Relaxed structures from a DFT study of an interstitial O2 molecule in amorphous InGaZnO4 of low density (4.75 g/cm³)

They can include metastable forms and reference structures, such as a clean host or a free molecule. Learned potentials proposed many of the starting structures, and made any amorphous part.

A periodic cell (24 Ga, 24 In, 98 O and 24 Zn atoms, charge -2), relaxed in HSE06:
170
Lattice="13.7735 0 0 0 13.7735 0 0 0 13.7735" pbc="T T T"
O 8.677 8.324 0.081
O 0.881 12.179 0.09
Ga 13.175 1.593 0.181
O 3.387 9.597 0.188
O 11.963 0.226 0.352
O 8.661 2.211 0.398
O 2.454 6.936 0.442
O 9.944 5.347 0.526
O 5.689 7.76 0.539
O 5.308 2.795 0.566
Ga 1.848 10.661 0.611
In 10.617 8.932 0.701
Zn 12.537 12.175 0.799
Zn 4.724 0.991 0.863
Ga 2.536 5.142 0.885
O 2.972 0.269 0.995
Ga 7.43 7.217 0.967
O 6.709 10.809 1.014
Zn 6.934 12.666 1.107
O 12.402 4.908 1.319
O 7.286 5.359 1.378
In 3.903 7.809 1.654
O 8.715 13.326 1.847
O 13.35 2.139 1.917
Zn 5.585 4.203 1.881
O 4.032 5.332 1.993
Ga 10.899 5.737 2.054
O 6.124 0.442 2.161
In 8.04 1.452 2.321
O 1.472 4.628 2.343
O 10.985 7.535 2.292
O 9.793 10.052 2.315
O 2.214 11.301 2.315
Ga 13.558 3.928 2.376
Zn 7.602 9.971 2.459
O 11.887 12.539 2.628
O 7.679 7.989 2.721
O 4.726 9.483 2.911
In 2.378 13.518 2.885
Zn 12.714 0.465 3.001
In 9.932 12.024 2.997
O 7.067 3.139 3.05
Zn 8.037 4.846 3.188
O 9.978 4.901 3.446
Ga 3.646 10.9 3.384
O 3.059 7.459 3.525
Zn 9.831 8.432 3.478
O 4.199 12.624 3.606
O 3.673 1.407 3.69
O 0.654 0.086 3.836
Ga 5.216 0.367 3.78
In 2.615 5.514 3.89
O 12.941 4.218 4.065
O 8.025 11.008 4.083
O 9.403 2.082 4.237
O 6.72 5.778 4.349
Ga 7.364 7.443 4.524
In 11.07 3.499 4.553
O 12.047 1.306 4.746
O 6.712 0.555 4.803
O 3.907 4.136 4.754
In 4.261 8.615 4.787
Zn 7.481 2.417 4.894
O 9.682 12.936 4.904
Ga 3.185 2.477 5.123
O 8.97 8.163 5.121
O 3.231 10.382 5.12
Zn 7.699 12.714 5.064
Ga 10.356 0.77 5.254
O 1.384 2.628 5.513
O 1.422 5.859 5.625
O 6.346 8.671 5.586
In 0.297 0.809 5.755
In 5.454 4.891 5.922
In 8.134 9.946 5.925
In 0.136 4.287 6.027
O 6.646 3.258 6.298
O 3.964 7.374 6.36
O 3.945 1.543 6.512
O 11.851 3.831 6.462
O 1.675 13.199 6.534
Zn 2.517 11.345 6.644
Zn 1.973 7.476 6.668
O 7.253 11.733 6.702
O 10.153 1.432 6.976
O 6.582 6.09 7.112
O 0.806 9 7.185
Zn 5.664 1.961 7.281
Ga 3.018 0.254 7.47
In 5.644 7.907 7.534
O 4.131 12.543 7.531
O 13.292 1.596 7.57
O 4.056 4.66 7.626
Ga 11.629 2.42 7.659
O 9.251 9.854 7.682
O 1.65 10.044 7.844
Ga 5.933 12.568 7.799
O 6.747 0.466 7.875
Zn 8.628 0.791 7.977
O 0.824 4.342 8.165
Ga 2.456 5.221 8.34
O 2.197 7.003 8.594
Zn 0.889 2.337 8.827
Ga 7.338 5.946 8.767
O 7.34 7.804 8.876
In 8.547 11.371 8.868
O 2.393 1.114 8.97
O 4.81 9.063 8.984
O 5.525 2.706 9.123
O 9.507 13.111 9.078
Zn 9.052 8.581 9.16
O 11.257 2.971 9.333
Ga 4.763 4.317 9.328
O 8.772 5.065 9.335
O 13.002 7.021 9.32
In 0.515 8.671 9.346
O 6.539 11.66 9.254
O 8.385 1.709 9.83
Zn 3.353 8.144 9.791
O 5.881 5.636 9.898
Zn 9.497 3.401 9.996
O 3.056 4.557 10.045
Ga 6.526 1.667 10.217
In -0.001 5.23 10.153
In 6.15 9.938 10.303
O 5.411 0.227 10.53
Zn 3.479 0.86 10.509
O 8.366 10.022 10.491
Ga 9.5 0.32 10.596
O 0.286 3.089 10.604
O 9.729 7.608 10.733
O 1.964 9.132 10.703
Zn 12.267 2.324 10.891
O 12.836 9.376 10.859
In 11.788 7.514 10.98
Zn 9.052 5.81 11.128
O 11.103 0.835 11.242
O 12.09 5.468 11.381
O 1.248 6.298 11.444
O 3.773 7.192 11.515
Ga 2.894 5.437 11.72
O 3.524 2.239 11.838
O 6.567 2.6 11.861
O 9.638 4.03 11.913
In 5.748 6.584 11.86
O 6.422 8.591 11.876
O 5.333 11.085 11.9
Ga 5.019 12.862 11.947
O 3.174 13.177 11.938
Zn 8.439 8.659 11.963
Zn 1.664 2.761 12.054
O 8.758 0.089 12.265
O 4.622 4.924 12.432
O 7.62 5.977 12.476
In 2.044 8.114 12.513
Ga 4.904 3.142 12.586
Ga 12.892 9.592 12.698
O 0.854 1.211 12.939
Zn 7.301 1.166 12.949
O 12.005 2.667 12.979
O 11.834 8.047 13.031
O 2.104 4.318 13.116
In 11.487 4.665 13.112
In 10.353 1.101 13.215
Ga 1.984 13.553 13.279
O 5.918 13.624 13.393
In 8.287 4.287 13.544
In 5.489 9.76 13.499
O 0.734 9.402 13.566
O 11.799 10.62 13.757

A periodic cell (24 Ga, 24 In, 96 O and 24 Zn atoms), relaxed in r2SCAN:
168
Lattice="13.7735 0 0 0 13.7735 0 0 0 13.7735" pbc="T T T"
O 8.654 8.407 0.037
O 11.891 10.535 0
O 3.494 9.753 0.11
O 0.915 12.261 0.139
Ga 13.161 1.526 0.194
O 11.974 0.13 0.327
O 2.564 7.014 0.318
O 8.638 2.185 0.406
O 5.719 7.74 0.41
O 5.466 2.793 0.555
O 9.866 5.393 0.587
Ga 1.907 10.775 0.618
Ga 2.564 5.185 0.697
In 10.605 8.92 0.704
Ga 7.486 7.151 0.842
Zn 12.593 12.114 0.802
Zn 4.786 1.016 0.86
O 3.045 0.292 1.013
O 6.802 10.857 0.988
Zn 7.033 12.711 1.019
O 12.346 4.845 1.343
O 7.245 5.348 1.45
In 4.037 7.724 1.636
O 8.806 13.368 1.761
O 13.366 2.082 1.926
Zn 5.608 4.177 1.918
O 4.037 5.319 1.886
O 1.49 4.599 2.143
Ga 10.891 5.75 2.084
O 6.134 0.366 2.197
In 8.044 1.447 2.336
Ga 13.58 3.891 2.325
O 11.06 7.543 2.306
O 9.83 10.058 2.318
O 2.379 11.374 2.293
Zn 7.7 9.967 2.402
O 7.702 7.998 2.614
O 11.943 12.495 2.63
O 4.87 9.463 2.821
In 2.406 13.564 2.89
Zn 12.722 0.435 2.982
In 9.968 12.048 2.98
O 7.072 3.146 3.057
Zn 8.067 4.854 3.217
Ga 3.811 10.882 3.292
O 9.989 4.923 3.493
O 3.151 7.436 3.48
Zn 9.99 8.466 3.506
O 3.719 1.415 3.684
In 2.663 5.441 3.679
Ga 5.255 0.373 3.827
O 0.65 13.771 3.821
O 4.171 12.612 3.933
O 12.995 4.199 4.024
O 8.049 11.078 4.033
O 9.432 2.072 4.242
O 6.811 5.857 4.365
Ga 7.467 7.525 4.412
In 11.115 3.501 4.535
O 12.093 1.32 4.727
O 3.988 4.163 4.684
In 4.393 8.57 4.717
O 6.739 0.599 4.863
Zn 7.563 2.462 4.895
O 9.743 12.95 4.911
O 3.349 10.321 5.039
Zn 7.766 12.778 5.029
Ga 3.246 2.528 5.103
O 9.056 8.227 5.082
Ga 10.413 0.786 5.273
O 1.436 2.612 5.435
O 1.481 5.75 5.397
O 6.464 8.738 5.553
In 0.344 0.817 5.703
In 5.501 5.016 5.849
In 8.24 10.023 5.881
Zn 3.229 11.983 5.905
In 0.193 4.247 5.966
O 4.413 7.082 6.115
O 6.689 3.361 6.218
O 1.913 13.349 6.406
O 11.909 3.845 6.454
O 4.013 1.719 6.553
Zn 2.685 6.488 6.635
O 7.416 11.834 6.719
O 10.236 1.484 7.003
Zn 5.779 2.05 7.211
O 6.59 5.929 7.312
O 4.328 12.739 7.364
Ga 3.134 0.412 7.51
In 5.886 7.886 7.478
O 13.324 1.533 7.551
Ga 11.711 2.455 7.661
O 3.725 4.939 7.71
O 9.279 9.824 7.687
Ga 6.093 12.694 7.783
O 6.838 0.605 7.943
Zn 8.713 0.881 7.983
O 0.703 4.269 8.136
O 2.15 7.146 8.385
Zn 0.896 2.235 8.813
O 4.858 9.089 8.8
In 8.597 11.395 8.83
Ga 2.137 5.251 8.874
Ga 7.361 5.902 8.949
O 2.455 1.134 9.028
O 5.604 2.865 9.005
O 7.394 7.779 8.953
O 9.518 13.159 9.068
Ga 4.742 4.438 9.193
O 12.627 6.815 9.234
Zn 9.103 8.578 9.178
O 6.572 11.737 9.245
O 11.474 3.185 9.362
O 8.834 5.077 9.494
Zn 3.425 8.191 9.613
O 8.445 1.8 9.848
In 13.1 4.797 9.813
In 0.555 7.876 9.761
O 5.861 5.63 10.043
Ga 6.543 1.798 10.137
Zn 9.61 3.422 10.104
O 3.162 4.307 10.167
In 6.163 9.965 10.215
O 5.414 0.363 10.519
O 1.188 5.894 10.516
O 8.372 10.052 10.465
Ga 9.409 0.312 10.617
Zn 3.486 0.979 10.615
O 0.239 2.887 10.571
O 2.014 9.08 10.596
O 9.64 7.613 10.817
Zn 12.323 2.1 10.984
O 12.995 9.03 11.014
In 11.665 7.393 11.1
O 11.026 0.801 11.25
Zn 8.967 5.827 11.296
O 3.648 7.119 11.361
O 12.071 5.393 11.507
Ga 2.774 5.42 11.625
O 6.543 2.72 11.812
O 6.353 8.594 11.789
O 5.383 11.133 11.83
Zn 8.393 8.747 11.944
Ga 5.062 12.915 11.9
O 3.204 13.193 11.932
Zn 1.6 2.809 12.039
O 9.582 4.033 12.005
In 5.646 6.586 11.983
O 3.469 2.225 12.081
O 8.667 0.074 12.275
In 2.415 8.456 12.547
Ga 4.9 3.21 12.612
O 4.433 4.981 12.658
O 7.55 6.032 12.663
Ga 12.977 9.398 12.826
O 0.86 1.235 12.949
Zn 7.253 1.262 12.903
O 11.956 2.576 13.012
O 1.785 4.533 12.953
In 11.405 4.566 13.204
O 11.853 7.903 13.164
In 10.299 0.986 13.286
Ga 2.042 13.624 13.286
O 5.94 13.657 13.376
In 5.62 9.826 13.455
In 8.216 4.237 13.641
O 0.869 9.437 13.605
